Relaxed structures: P21 HfZrO4(10-2) [ferroelectric hafnia (210)] on Pna21 MgGeN2(010)

1 cell of HfZrO4(10-2) on 2 of MgGeN2(010), with [010] along [001]; the film is strained by +2.0% and −3.4% in the plane and +1.1% along its normal. The learned potential PET-MAD placed the film on the substrate, for up to three pairs of terminations. DFT then relaxed up to 6 Å on each side of the interface, with the rest of the substrate held and the rest of the film rigid, and the same atoms of each slab alone.

The interface (24 Ge, 16 Hf, 24 Mg, 48 N, 64 O and 16 Zr atoms), relaxed in r2SCAN+rVV10:
192
Lattice="5.1618 0 0 0 10.9811 0 0 0 51.2" pbc="T T F"
N 0.663 3.072 6.534
N 0.663 8.562 6.534
Mg 5.101 4.936 6.684
Mg 5.101 10.427 6.684
N 3.093 4.948 6.818
N 3.093 10.438 6.818
Ge 2.328 3.316 6.952
Ge 2.328 8.806 6.952
N 3.085 2.194 8.189
N 3.085 7.685 8.189
Ge 2.533 0.418 8.303
Mg 5.147 2.266 8.283
Ge 2.533 5.909 8.303
Mg 5.147 7.757 8.283
N 0.681 0.328 8.422
N 0.681 5.818 8.422
N 3.261 5.176 9.843
N 3.261 10.666 9.843
Mg 2.581 3.223 9.984
Ge 5.119 5.089 9.968
Mg 2.581 8.714 9.984
Ge 5.119 10.579 9.968
N 0.478 3.295 10.078
N 0.478 8.786 10.078
N 0.488 0.55 11.487
N 0.488 6.04 11.487
Mg 2.58 0.467 11.62
Ge 5.122 2.34 11.603
Mg 2.58 5.957 11.62
Ge 5.122 7.831 11.603
N 3.262 2.415 11.726
N 3.262 7.906 11.726
N 0.681 3.075 13.14
N 0.681 8.566 13.14
Mg 0 5.024 13.245
Mg 0 10.514 13.245
Ge 2.541 3.15 13.263
Ge 2.541 8.641 13.263
N 3.069 4.941 13.378
N 3.069 10.431 13.378
N 3.069 2.195 14.784
N 3.069 7.686 14.784
Ge 2.541 0.405 14.9
Mg 0 2.278 14.917
Ge 2.541 5.896 14.9
Mg 0 7.769 14.917
N 0.681 0.33 15.022
N 0.681 5.82 15.022
N 3.262 5.161 16.436
N 3.262 10.651 16.436
Mg 2.58 3.212 16.542
Mg 2.58 8.703 16.542
Ge 5.122 5.086 16.559
Ge 5.122 10.576 16.559
N 0.488 3.295 16.675
N 0.488 8.786 16.675
N 0.488 0.55 18.081
N 0.488 6.04 18.081
Mg 2.58 0.467 18.214
Ge 5.122 2.34 18.196
Mg 2.58 5.957 18.214
Ge 5.122 7.831 18.196
N 3.262 2.415 18.319
N 3.262 7.906 18.319
N 0.681 3.075 19.733
N 0.681 8.566 19.733
Mg 0 5.024 19.838
Mg 0 10.514 19.838
Ge 2.541 3.15 19.856
Ge 2.541 8.641 19.856
N 3.073 4.934 19.953
N 3.053 10.433 20.004
N 3.06 2.181 21.402
N 3.051 7.685 21.377
Ge 2.507 0.4 21.534
Mg 5.159 2.273 21.465
Ge 2.583 5.873 21.508
Mg 5.121 7.779 21.467
N 0.64 0.312 21.637
N 0.728 5.867 21.572
N 3.342 5.078 22.97
Ge 5.159 5.142 23.068
Mg 2.411 8.652 23.125
N 3.179 10.631 23.102
Mg 2.665 3.197 23.245
N 0.602 3.359 23.187
Ge 5.037 10.566 23.166
N 0.336 8.77 23.267
Ge 0.031 2.283 24.496
N 0.508 0.555 24.632
Ge 4.739 7.755 24.601
N 0.349 6.066 24.659
N 2.979 7.798 24.87
Mg 2.5 0.342 24.976
N 3.457 2.377 25.099
Mg 4.362 4.677 25.806
O 0.555 3.056 26.24
Zr 1.824 6.931 26.241
O 0.316 8.406 26.204
O 3.232 10.808 26.889
Hf 4.35 1.546 26.978
O 2.877 5.198 27.043
O 0.297 5.485 27.277
O 0.572 0.083 27.417
O 3.11 7.714 27.724
Zr 4.454 9.326 27.759
Hf 1.437 3.959 27.984
O 2.917 2.441 28.092
Hf 4.064 6.156 28.703
O 0.362 2.264 28.765
O 0.402 7.54 28.813
Zr 1.63 0.492 29.093
O 0.261 9.884 29.521
O 2.74 4.53 29.637
O 2.841 9.733 29.556
O 0.199 4.66 29.657
O 3.413 1.086 30.096
Zr 4.057 2.986 30.114
Hf 1.515 8.277 30.329
O 3.247 7.089 30.378
O 0.834 0.667 31.072
Hf 4.099 10.437 31.139
Zr 1.511 4.826 31.435
O 0.748 6.66 31.457
O 0.217 3.158 31.759
O 2.808 3.068 31.921
O 0.228 9.004 31.926
O 2.795 8.913 32.082
O 3.374 5.419 32.38
Zr 4.101 7.285 32.412
O 3.369 0.527 32.706
Hf 1.512 1.617 32.708
Hf 4.092 3.794 33.493
O 0.786 4.885 33.495
Zr 1.519 9.109 33.789
O 0.794 10.973 33.822
O 0.214 7.48 34.117
O 0.228 2.343 34.278
O 2.808 7.388 34.272
O 2.795 2.252 34.434
O 3.374 9.739 34.732
Zr 4.101 0.624 34.764
O 3.369 4.847 35.058
Hf 1.512 5.937 35.059
Hf 4.092 8.114 35.844
O 0.786 9.205 35.846
Zr 1.519 2.448 36.141
O 0.794 4.312 36.174
O 0.214 0.819 36.469
O 2.808 0.727 36.624
O 0.228 6.663 36.63
O 2.795 6.572 36.786
O 3.374 3.078 37.083
Zr 4.101 4.944 37.115
O 3.369 9.167 37.41
Hf 1.512 10.257 37.411
Hf 4.092 1.453 38.196
O 0.786 2.544 38.198
Zr 1.519 6.769 38.492
O 0.794 8.632 38.526
O 0.214 5.14 38.82
O 0.228 0.002 38.981
O 2.808 5.047 38.976
O 2.795 10.892 39.138
O 3.328 7.392 39.485
Zr 4.084 9.234 39.475
O 3.412 2.44 39.796
Hf 1.598 3.537 39.755
Hf 4.146 5.728 40.509
O 0.698 6.932 40.565
Zr 1.442 0.062 40.772
O 0.804 1.945 40.822
O 0.132 9.506 41.182
O 0.332 4.322 41.265
O 2.736 9.405 41.359
O 2.939 4.181 41.46
Zr 4.354 2.651 41.977
O 2.982 0.897 42.07
O 3.114 6.591 42.148
Hf 1.385 7.98 42.22
O 0.396 0.448 42.861
Hf 3.932 10.084 43.048
Zr 1.851 4.615 43.168
O 0.564 6.24 43.233
O 0.61 3.066 43.568
O 0.073 8.669 43.64
O 3.168 2.952 43.657
Hf 1.931 1.406 43.765
O 2.7 8.502 43.787
Zr 3.955 6.957 43.962
O 3.096 0.082 44.583
O 2.896 5.485 44.674

The strained slab of P21 HfZrO4(10-2) [ferroelectric hafnia (210)] alone (16 Hf, 64 O and 16 Zr atoms), relaxed in r2SCAN+rVV10:
96
Lattice="5.1618 0 0 0 10.9811 0 0 0 32" pbc="T T F"
O 0.298 8.591 6.784
O 0.52 3.013 6.875
Zr 1.382 7.12 7.469
Hf 4.526 1.684 7.688
O 0.122 5.583 7.656
O 0.602 0.141 7.801
O 2.659 5.406 7.807
O 3.203 0.028 7.902
O 3.14 7.841 8.226
Zr 4.449 9.452 8.295
Hf 1.356 3.997 8.4
O 2.991 2.652 8.6
Hf 3.971 6.102 9.224
O 0.535 7.498 9.294
O 0.415 2.202 9.383
Zr 1.789 0.449 9.475
O 0.372 9.905 10.005
O 0.156 4.681 10.081
O 2.926 9.749 10.189
O 2.716 4.58 10.264
O 3.412 1.148 10.628
Zr 4.031 3.042 10.668
O 3.289 7.143 10.892
Hf 1.574 8.348 10.938
O 0.85 0.659 11.664
Hf 4.188 10.537 11.695
Zr 1.517 4.848 11.973
O 0.758 6.685 11.969
O 0.223 3.208 12.286
O 2.819 3.09 12.471
O 0.239 9.026 12.477
O 2.805 8.935 12.633
O 3.385 5.441 12.931
Zr 4.112 7.307 12.963
O 3.38 0.549 13.257
Hf 1.523 1.639 13.258
Hf 4.103 3.817 14.043
O 0.797 4.907 14.045
Zr 1.53 9.132 14.339
O 0.804 0.014 14.373
O 0.225 7.503 14.668
O 0.239 2.365 14.829
O 2.819 7.41 14.823
O 2.805 2.275 14.985
Zr 4.112 0.646 15.314
O 3.385 9.762 15.282
O 3.38 4.869 15.609
Hf 1.523 5.959 15.61
Hf 4.103 8.137 16.395
O 0.797 9.227 16.397
Zr 1.53 2.471 16.691
O 0.804 4.334 16.725
O 0.225 0.842 17.019
O 2.819 0.749 17.175
O 0.239 6.686 17.18
O 2.805 6.595 17.336
O 3.385 3.101 17.634
Zr 4.112 4.966 17.666
O 3.38 9.189 17.96
Hf 1.523 10.279 17.962
Hf 4.103 1.476 18.747
O 0.797 2.566 18.749
Zr 1.53 6.791 19.043
O 0.804 8.654 19.076
O 0.225 5.162 19.371
O 0.239 0.025 19.532
O 2.819 5.069 19.526
O 2.805 10.915 19.688
O 3.339 7.414 20.035
Zr 4.095 9.256 20.025
O 3.423 2.462 20.347
Hf 1.609 3.56 20.305
Hf 4.157 5.75 21.059
O 0.709 6.955 21.116
Zr 1.453 0.085 21.322
O 0.815 1.967 21.372
O 0.143 9.528 21.733
O 0.343 4.344 21.816
O 2.746 9.428 21.91
O 2.95 4.203 22.011
Zr 4.365 2.673 22.528
O 2.993 0.92 22.621
O 3.124 6.614 22.698
Hf 1.396 8.002 22.771
O 0.407 0.471 23.412
Hf 3.943 10.106 23.598
Zr 1.862 4.637 23.719
O 0.575 6.262 23.784
O 0.621 3.089 24.119
O 3.179 2.974 24.208
O 0.084 8.692 24.191
Hf 1.942 1.429 24.315
O 2.711 8.525 24.338
Zr 3.966 6.979 24.512
O 3.107 0.105 25.134
O 2.907 5.507 25.224

The interface (24 Ge, 16 Hf, 24 Mg, 48 N, 64 O and 16 Zr atoms), relaxed in r2SCAN+rVV10:
192
Lattice="5.1618 0 0 0 10.9811 0 0 0 51.2" pbc="T T F"
N 3.082 2.248 6.572
N 3.082 7.739 6.572
Mg 5.083 2.253 6.732
Mg 5.083 7.743 6.732
N 0.708 0.36 6.848
N 0.708 5.85 6.848
Ge 2.46 0.684 7.009
Ge 2.46 6.175 7.009
Mg 2.57 3.246 8.301
N 3.285 5.142 8.252
Mg 2.57 8.737 8.301
N 3.285 10.633 8.252
Ge 5.141 5.087 8.358
Ge 5.141 10.577 8.358
N 0.475 3.3 8.467
N 0.475 8.79 8.467
N 0.487 0.559 9.884
N 0.487 6.05 9.884
Ge 5.115 2.349 9.996
Ge 5.115 7.84 9.996
Mg 2.586 0.473 10.054
N 3.26 2.425 10.116
Mg 2.586 5.964 10.054
N 3.26 7.916 10.116
N 0.681 3.075 11.533
N 0.681 8.566 11.533
Mg 0 5.024 11.638
Mg 0 10.514 11.638
Ge 2.541 3.15 11.656
Ge 2.541 8.641 11.656
N 3.069 4.941 11.771
N 3.069 10.431 11.771
N 3.069 2.195 13.177
N 3.069 7.686 13.177
Ge 2.541 0.405 13.292
Mg 0 2.278 13.31
Ge 2.541 5.896 13.292
Mg 0 7.769 13.31
N 0.681 0.33 13.415
N 0.681 5.82 13.415
N 3.262 5.161 14.829
N 3.262 10.651 14.829
Mg 2.58 3.212 14.934
Mg 2.58 8.703 14.934
Ge 5.122 5.086 14.952
Ge 5.122 10.576 14.952
N 0.488 3.295 15.068
N 0.488 8.786 15.068
N 0.488 0.55 16.473
N 0.488 6.04 16.473
Mg 2.58 0.467 16.607
Ge 5.122 2.34 16.589
Mg 2.58 5.957 16.607
Ge 5.122 7.831 16.589
N 3.262 2.415 16.712
N 3.262 7.906 16.712
N 0.681 3.075 18.126
N 0.681 8.566 18.126
Ge 2.541 3.15 18.249
Mg 0 5.024 18.231
Ge 2.541 8.641 18.249
Mg 0 10.514 18.231
N 3.069 4.941 18.364
N 3.069 10.431 18.364
N 3.069 2.195 19.77
N 3.069 7.686 19.77
Ge 2.541 0.405 19.886
Mg 0 2.278 19.903
Ge 2.541 5.896 19.886
Mg 0 7.769 19.903
N 0.69 0.324 20.02
N 0.676 5.812 20.028
N 3.234 5.168 21.424
N 3.292 10.68 21.424
Mg 2.543 3.225 21.507
Mg 2.634 8.731 21.511
Ge 5.09 5.063 21.559
Ge 5.149 10.57 21.565
N 0.445 3.268 21.665
N 0.547 8.782 21.664
N 0.509 0.539 23.1
N 0.415 5.97 23.109
Mg 2.612 0.533 23.196
Ge 5.067 2.333 23.204
Mg 2.517 6.043 23.174
Ge 0.059 7.78 23.181
N 3.199 2.485 23.321
N 3.381 7.941 23.272
N 0.531 3.084 24.727
Ge 2.323 3.383 24.676
N 0.903 8.387 24.739
Ge 2.7 8.79 24.724
Mg 0.203 10.283 24.807
N 3.283 10.549 24.889
Mg 4.821 4.928 24.971
N 2.724 5.148 24.97
O 3.262 7.79 26.196
O 2.714 2.461 26.268
Zr 3.625 0.679 26.721
Hf 1.916 6.304 26.73
O 0.367 4.87 27.001
O 5.065 10.135 27.103
O 2.49 10.074 27.302
O 2.868 4.784 27.509
O 0.298 1.502 27.589
Zr 1.378 3.222 27.721
O 0.549 7.496 27.922
Hf 3.89 8.682 27.96
O 2.856 1.123 28.681
Hf 1.16 10.804 28.669
O 2.98 6.967 28.767
Zr 3.923 5.108 29.148
O 5.13 3.414 29.527
O 2.522 3.481 29.487
O 5.089 9.262 29.661
O 2.542 9.366 29.661
O 0.595 5.767 29.994
Zr 1.268 7.675 29.953
O 0.464 0.86 30.316
Hf 3.811 1.943 30.315
Hf 1.25 4.129 31.115
O 3.142 5.269 31.07
O 3.093 0.357 31.427
Zr 3.814 9.451 31.415
O 2.539 7.784 31.717
O 2.545 2.697 31.888
O 5.124 7.742 31.882
O 5.111 2.606 32.044
O 0.528 10.093 32.342
Zr 1.255 0.978 32.374
O 0.523 5.201 32.668
Hf 3.829 6.291 32.669
Hf 1.246 8.469 33.454
O 3.102 9.559 33.456
Zr 3.835 2.803 33.751
O 3.11 4.666 33.784
O 2.53 1.174 34.078
O 5.124 1.081 34.234
O 2.545 7.017 34.24
O 5.111 6.926 34.396
O 0.528 3.432 34.693
Zr 1.255 5.298 34.725
O 0.523 9.521 35.02
Hf 3.829 10.611 35.021
Hf 1.246 1.808 35.806
O 3.102 2.898 35.808
Zr 3.835 7.123 36.102
O 3.11 8.986 36.136
O 2.53 5.494 36.43
O 2.545 0.356 36.591
O 5.124 5.401 36.586
O 5.111 0.265 36.747
O 0.528 7.753 37.045
Zr 1.255 9.618 37.077
O 0.523 2.86 37.371
Hf 3.829 3.95 37.373
Hf 1.246 6.128 38.158
O 3.102 7.218 38.16
Zr 3.835 0.462 38.454
O 3.11 2.325 38.488
O 2.53 9.814 38.782
O 2.545 4.676 38.943
O 5.124 9.721 38.937
O 5.111 4.586 39.099
O 0.482 1.085 39.446
Zr 1.239 2.927 39.436
Hf 3.914 8.211 39.716
O 0.567 7.114 39.758
O 3.014 0.625 40.527
Hf 1.3 10.402 40.47
Zr 3.758 4.737 40.733
O 3.12 6.619 40.783
O 2.448 3.199 41.143
O 2.649 8.996 41.227
O 5.052 3.099 41.321
O 0.094 8.855 41.422
Zr 1.508 7.325 41.939
O 0.137 5.572 42.032
O 0.268 0.284 42.109
Hf 3.701 1.673 42.182
O 2.712 5.122 42.822
Hf 1.086 3.777 43.009
Zr 4.167 9.289 43.13
O 2.881 10.914 43.194
O 2.927 7.741 43.53
O 2.389 2.363 43.602
O 0.323 7.626 43.619
O 5.016 2.196 43.749
Hf 4.247 6.08 43.726
Zr 1.11 0.65 43.923
O 0.251 4.756 44.545
O 0.05 10.159 44.635
